Relaxed structures from a DFT study of a free-standing (001) film of 6 cation layers cut from antipolar orthorhombic (Pbca) Hf0.5Zr0.5O2; indexed on a 10.0 × 5.2 × 5.1 Å cell, Hf and Zr in alternate planes, at +3% biaxial strain, bare

They can include metastable forms, forms that only their symmetry keeps from distorting, and reference structures, such as a clean host or a free molecule. Many lattices were held, and may come from another functional. Learned potentials proposed many of the starting structures, and made any amorphous part.

A bulk crystal (Hf0.5Zr0.5O2), relaxed in r2SCAN+rVV10 with the lattice of the film's plane held:
{"group": "Pca2_1", "cell": {"a": 4.961, "b": 5.395, "c": 10.325}, "sites": [["Hf", "4a", 0.2477, 0.7854, 0.6153], ["O", "4a", 0.0001, 0.0112, 0.4811], ["O", "4a", 0.0033, 0.4895, 0.5217], ["O", "4a", 0.1242, 0.1214, 0.2107], ["O", "4a", 0.1305, 0.6245, 0.2884], ["Zr", "4a", 0.2485, 0.2847, 0.8829]]}

A film (12 Hf, 48 O and 12 Zr atoms), relaxed in r2SCAN+rVV10:
72
Lattice="5.3951 0 0 0 10.3246 0 0 0 29.5" pbc="T T F"
O 1.97 8.244 7.012
O 4.324 0.267 7.354
O 2.024 5.255 7.401
O 1.034 2.521 7.751
Hf 1.111 6.878 8.117
Zr 3.366 9.059 8.158
Hf 5.201 1.363 8.724
Zr 2.13 3.86 8.759
O 4.93 7.988 8.901
O 2.294 7.603 9.479
O 1.064 0.091 9.682
O 3.737 2.495 9.724
O 0.894 5.293 9.722
O 3.715 10.198 9.847
O 3.529 5.023 9.949
O 1.061 2.645 10.358
Hf 2.448 1.119 10.948
Zr 5.233 9.063 10.945
Zr 5.068 4.125 10.978
Hf 2.491 6.388 11.115
O 0.714 7.388 11.784
O 3.497 8.073 11.768
O 4.179 0.226 12.192
O 1.345 10.094 12.166
O 1.377 4.954 12.277
O 4.018 5.445 12.352
O 4.603 2.936 12.704
O 1.99 2.156 12.812
Hf 0.186 1.205 13.454
Zr 2.851 3.941 13.524
Zr 2.92 9.113 13.475
Hf 0.201 6.364 13.567
O 2.027 7.384 14.238
O 4.715 8.111 14.218
O 3.987 0.206 14.689
O 1.385 10.154 14.694
O 1.311 4.992 14.805
O 4.105 5.369 14.811
O 0.669 2.222 15.262
O 3.376 2.949 15.282
Hf 2.495 1.201 15.933
Zr 5.172 3.951 16.025
Hf 2.51 6.368 16.046
Zr 5.241 9.103 15.976
O 0.706 7.319 16.689
O 3.488 8.099 16.795
O 4.074 0.283 17.148
O 1.319 10.117 17.222
O 1.351 4.932 17.333
O 3.913 5.389 17.308
O 1.983 2.226 17.716
O 4.594 2.911 17.732
Hf 0.206 1.226 18.385
Zr 3.024 9.288 18.521
Zr 2.859 3.901 18.554
Hf 0.249 6.281 18.552
O 1.636 7.808 19.143
O 4.562 10.185 19.551
O 4.378 5.035 19.653
O 1.802 0.131 19.777
O 1.633 5.254 19.817
O 4.355 7.657 19.775
O 0.401 2.441 20.022
O 3.16 2.826 20.599
Zr 0.567 9.022 20.74
Hf 2.891 6.525 20.776
Zr 4.723 3.897 21.342
Hf 1.584 1.716 21.383
O 1.663 7.683 21.749
O 0.672 0.092 22.099
O 3.766 5.429 22.147
O 0.726 3.082 22.488

A film (12 Hf, 48 O and 12 Zr atoms), relaxed in r2SCAN+rVV10:
72
Lattice="5.3951 0 0 0 10.3246 0 0 0 29.5" pbc="T T F"
O 1.982 8.23 7.005
O 4.325 0.255 7.355
O 2.041 5.239 7.384
O 1.041 2.5 7.737
Hf 1.123 6.86 8.105
Zr 3.375 9.043 8.156
Hf 5.217 1.344 8.722
Zr 2.139 3.843 8.74
O 4.944 7.974 8.891
O 2.311 7.58 9.467
O 1.082 0.064 9.674
O 3.749 2.472 9.723
O 0.895 5.264 9.693
O 3.539 5.002 9.926
O 3.735 10.176 9.854
O 1.068 2.613 10.343
Hf 2.456 1.094 10.941
Zr 5.241 9.042 10.942
Zr 5.076 4.096 10.958
Hf 2.509 6.366 11.1
O 0.716 7.355 11.74
O 3.51 8.049 11.783
O 4.179 0.195 12.215
O 1.395 4.923 12.235
O 1.353 10.067 12.167
O 4.028 5.412 12.326
O 4.615 2.911 12.702
O 2.009 2.132 12.791
Hf 0.205 1.179 13.446
Zr 2.855 3.911 13.511
Hf 0.2 6.356 13.515
Zr 2.952 9.11 13.502
O 2.028 7.367 14.191
O 4.749 8.096 14.233
O 4.019 0.218 14.743
O 1.315 5.002 14.732
O 1.41 10.144 14.706
O 4.117 5.355 14.775
O 0.695 2.229 15.204
O 3.371 2.955 15.323
Hf 2.465 1.202 15.971
Zr 5.227 3.946 15.973
Hf 2.55 6.389 15.98
Zr 5.222 9.13 16.012
O 3.416 8.186 16.637
O 0.835 7.42 16.83
O 1.376 4.944 17.171
O 1.23 10.164 17.237
O 4.043 0.288 17.281
O 4.008 5.429 17.268
O 1.885 2.265 17.676
O 4.705 2.956 17.765
Zr 2.89 3.942 18.386
Hf 0.177 1.263 18.524
Hf 0.317 6.221 18.526
Zr 2.955 9.216 18.516
O 4.299 7.665 19.126
O 1.706 0.159 19.615
O 1.842 5.31 19.571
O 4.373 10.249 19.741
O 4.504 5.086 19.802
O 1.623 7.808 19.779
O 3.067 2.74 20.041
O 0.416 2.327 20.538
Hf 3.228 6.471 20.671
Zr 0.158 8.963 20.819
Hf 1.978 1.314 21.27
Zr 4.24 3.477 21.449
O 4.248 7.852 21.73
O 3.3 5.104 22.083
O 1.033 10.126 22.129
O 3.334 2.101 22.495

A film (12 Hf, 48 O and 12 Zr atoms), relaxed in r2SCAN+rVV10:
72
Lattice="5.3951 0 0 0 10.3246 0 0 0 29.5" pbc="T T F"
O 4.76 7.251 6.99
O 1.676 4.954 7.349
O 4.796 10.253 7.413
O 3.85 2.671 7.764
Zr 3.856 8.625 8.04
Hf 0.725 6.462 8.211
Zr 2.539 3.787 8.663
Hf 4.87 1.295 8.827
O 2.284 7.476 8.95
O 5.025 7.885 9.447
O 1.078 2.627 9.703
O 3.724 5.065 9.739
O 3.601 10.225 9.704
O 0.859 0.132 9.933
O 0.993 5.3 9.855
O 3.8 2.477 10.371
Hf 2.387 1.033 10.974
Zr 5.148 4.034 10.967
Hf 2.532 6.411 10.953
Zr 5.201 9.085 11.108
O 0.813 7.402 11.78
O 3.399 8.092 11.753
O 1.485 4.974 12.217
O 4.059 5.426 12.192
O 4.083 0.241 12.254
O 1.329 10.077 12.336
O 1.869 2.238 12.653
O 4.676 3.002 12.863
Hf 0.162 1.203 13.511
Zr 2.871 3.948 13.472
Hf 0.225 6.367 13.478
Zr 2.891 9.11 13.559
O 1.996 7.377 14.248
O 4.747 8.111 14.19
O 1.285 4.996 14.716
O 4.079 5.375 14.72
O 4.005 0.213 14.779
O 1.404 10.158 14.785
O 0.693 2.216 15.252
O 3.337 2.949 15.31
Zr 5.193 3.948 15.942
Hf 2.463 1.205 16.022
Hf 2.526 6.365 15.989
Zr 5.213 9.11 16.028
O 3.407 8.165 16.635
O 0.82 7.401 16.849
O 1.359 4.915 17.165
O 4.001 5.403 17.245
O 4.024 0.264 17.307
O 1.203 10.137 17.283
O 1.876 2.24 17.721
O 4.685 2.93 17.747
Zr 2.883 3.922 18.393
Hf 0.156 1.248 18.546
Hf 0.301 6.195 18.527
Zr 2.935 9.196 18.531
O 4.281 7.639 19.128
O 1.694 0.136 19.644
O 1.828 5.293 19.569
O 4.483 5.062 19.796
O 1.608 7.787 19.796
O 4.358 10.227 19.761
O 3.058 2.722 20.053
O 0.405 2.313 20.55
Hf 3.213 6.456 20.673
Zr 0.148 8.949 20.836
Hf 1.964 1.298 21.289
Zr 4.227 3.461 21.46
O 4.232 7.834 21.735
O 3.289 5.091 22.087
O 1.01 10.116 22.15
O 3.322 2.088 22.51

A film (12 Hf, 48 O and 12 Zr atoms), relaxed in r2SCAN+rVV10:
72
Lattice="5.3951 0 0 0 10.3246 0 0 0 28.8" pbc="T T F"
O 4.563 5.209 7.014
O 1.819 10.283 6.994
O 4.497 2.157 7.399
O 1.803 2.977 7.379
Hf 0.789 1.431 7.986
Zr 3.484 3.723 7.967
Zr 2.693 9.149 8.32
Hf 5.392 6.324 8.377
O 1.888 7.319 8.713
O 4.6 8.155 8.678
O 3.825 0.143 9.423
O 1.152 5.012 9.443
O 3.983 5.355 9.49
O 1.285 10.158 9.466
O 0.889 2.254 9.959
O 3.575 2.891 10.001
Hf 2.436 6.316 10.617
Zr 5.137 9.165 10.606
Hf 2.549 1.202 10.719
Zr 5.256 3.927 10.728
O 0.604 7.336 11.234
O 3.293 8.133 11.22
O 4.129 0.219 11.904
O 1.428 4.982 11.928
O 3.989 5.369 11.94
O 1.293 10.141 11.922
O 2.026 2.202 12.542
O 4.743 2.959 12.586
Hf 0.157 6.367 13.121
Zr 2.856 9.102 13.126
Hf 0.214 1.174 13.192
Zr 2.903 3.973 13.19
O 4.693 8.144 13.73
O 1.974 7.338 13.759
O 3.989 0.234 14.373
O 1.279 4.964 14.392
O 4.103 5.396 14.427
O 1.417 10.126 14.409
O 0.723 2.176 15.041
O 3.399 2.982 15.071
Hf 2.482 6.336 15.608
Zr 5.189 9.135 15.61
Hf 2.54 1.205 15.679
Zr 5.236 3.939 15.674
O 3.348 8.121 16.214
O 0.671 7.364 16.259
O 4.103 0.207 16.86
O 1.403 4.978 16.878
O 3.963 5.381 16.896
O 1.268 10.144 16.872
O 2.093 2.173 17.567
O 4.799 2.97 17.58
Hf 0.147 6.364 18.081
Zr 2.836 9.088 18.072
Hf 0.261 1.153 18.184
Zr 2.955 4.002 18.194
O 1.808 7.415 18.84
O 4.516 8.052 18.8
O 4.108 0.192 19.31
O 1.411 4.994 19.334
O 4.266 5.304 19.377
O 1.544 10.173 19.358
O 0.808 2.156 20.087
O 3.492 2.992 20.122
Hf 2.699 1.161 20.423
Zr 0.003 3.986 20.481
Hf 1.907 6.592 20.814
Zr 4.609 8.885 20.833
O 3.595 7.319 21.401
O 0.894 8.138 21.421
O 3.529 0.046 21.785
O 0.879 5.12 21.806

A film (12 Hf, 48 O and 12 Zr atoms), relaxed in r2SCAN+rVV10:
72
Lattice="5.3951 0 0 0 10.3246 0 0 0 28.7" pbc="T T F"
O 4.588 5.204 7.004
O 1.846 10.294 6.985
O 4.51 2.142 7.387
O 1.816 2.995 7.367
Hf 0.812 1.439 7.972
Zr 3.506 3.719 7.952
Zr 2.702 9.15 8.317
Hf 0.004 6.326 8.372
O 1.894 7.32 8.708
O 4.605 8.158 8.672
O 3.819 0.139 9.435
O 1.143 5.019 9.453
O 3.977 5.356 9.471
O 1.28 10.161 9.45
O 0.892 2.259 9.947
O 3.578 2.889 9.99
Hf 2.442 6.317 10.613
Zr 5.142 9.169 10.603
Hf 2.537 1.202 10.716
Zr 5.243 3.931 10.726
O 0.614 7.34 11.232
O 3.303 8.135 11.216
O 4.121 0.221 11.915
O 1.425 4.984 11.933
O 3.989 5.372 11.924
O 1.289 10.142 11.908
O 2.01 2.202 12.536
O 4.729 2.961 12.583
Hf 0.174 6.375 13.118
Zr 2.874 9.101 13.124
Hf 0.197 1.173 13.188
Zr 2.885 3.974 13.181
O 2.008 7.336 13.748
O 4.719 8.148 13.726
O 3.996 0.222 14.409
O 1.285 4.976 14.416
O 4.104 5.398 14.391
O 1.419 10.121 14.381
O 0.684 2.176 15.027
O 3.359 2.984 15.058
Zr 5.171 3.966 15.639
Hf 2.516 6.36 15.614
Zr 5.214 9.119 15.63
Hf 2.471 1.18 15.657
O 0.707 7.311 16.207
O 3.389 8.163 16.201
O 1.219 10.174 16.835
O 4.041 0.246 16.92
O 1.375 4.949 16.921
O 3.952 5.365 16.85
O 1.968 2.173 17.524
O 4.672 2.992 17.535
Hf 0.103 1.213 18.13
Zr 2.811 3.947 18.122
Hf 0.298 6.384 18.089
Zr 3.024 9.082 18.134
O 2.133 7.298 18.605
O 4.874 8.195 18.568
O 4.139 5.451 19.239
O 1.437 10.086 19.224
O 4.043 0.251 19.525
O 1.329 4.991 19.546
O 0.665 2.241 19.96
O 3.353 2.954 20.002
Hf 2.27 1.112 20.438
Zr 4.959 4.106 20.498
Hf 2.759 6.522 20.58
Zr 0.111 8.977 20.623
O 3.669 8.222 20.963
O 0.986 7.294 21.101
O 1.221 0.056 21.712
O 3.838 5.166 21.715

A film (12 Hf, 48 O and 12 Zr atoms), relaxed in r2SCAN+rVV10:
72
Lattice="5.3951 0 0 0 10.3246 0 0 0 28.8" pbc="T T F"
O 4.604 5.205 7.027
O 1.862 10.291 7.006
O 4.529 2.144 7.407
O 1.836 2.992 7.389
Hf 0.83 1.438 7.994
Zr 3.525 3.718 7.975
Zr 2.72 9.15 8.338
Hf 0.023 6.325 8.395
O 1.911 7.322 8.734
O 4.623 8.155 8.698
O 3.839 0.138 9.453
O 1.165 5.019 9.474
O 3.999 5.355 9.497
O 1.301 10.161 9.474
O 0.913 2.259 9.967
O 3.599 2.888 10.009
Hf 2.461 6.316 10.636
Zr 5.163 9.169 10.626
Hf 2.559 1.204 10.738
Zr 5.266 3.928 10.749
O 3.325 8.129 11.25
O 0.638 7.345 11.267
O 4.145 0.219 11.931
O 1.31 10.144 11.934
O 1.448 4.986 11.955
O 4.009 5.37 11.952
O 2.031 2.205 12.555
O 4.749 2.959 12.601
Hf 0.189 6.363 13.144
Zr 2.887 9.107 13.146
Hf 0.219 1.178 13.216
Zr 2.907 3.972 13.213
O 2.001 7.36 13.817
O 4.719 8.126 13.779
O 4.003 0.217 14.411
O 1.295 4.98 14.432
O 4.12 5.394 14.426
O 1.435 10.128 14.408
O 0.718 2.173 15.057
O 3.392 2.98 15.084
Hf 2.543 6.347 15.648
Zr 5.252 9.118 15.64
Hf 2.505 1.186 15.7
Zr 5.199 3.958 15.697
O 3.457 8.101 16.328
O 0.772 7.375 16.372
O 4.126 0.194 16.89
O 1.435 4.981 16.91
O 3.992 5.366 16.89
O 1.288 10.143 16.871
O 2.019 2.156 17.573
O 4.721 2.975 17.582
Hf 0.134 1.168 18.177
Zr 2.831 3.973 18.183
Hf 0.305 6.351 18.182
Zr 2.994 9.1 18.17
O 1.923 7.525 19.005
O 4.605 7.903 19.015
O 4.131 5.364 19.283
O 1.423 10.104 19.271
O 3.978 0.262 19.388
O 1.272 4.902 19.413
O 0.668 2.147 20.044
O 3.361 2.992 20.092
Hf 2.41 1.146 20.416
Zr 5.112 4.015 20.479
Hf 3.482 6.778 20.797
Zr 0.787 8.724 20.872
O 1.754 7.195 21.594
O 4.432 8.284 21.595
O 4.417 5.277 21.79
O 1.766 10.265 21.794
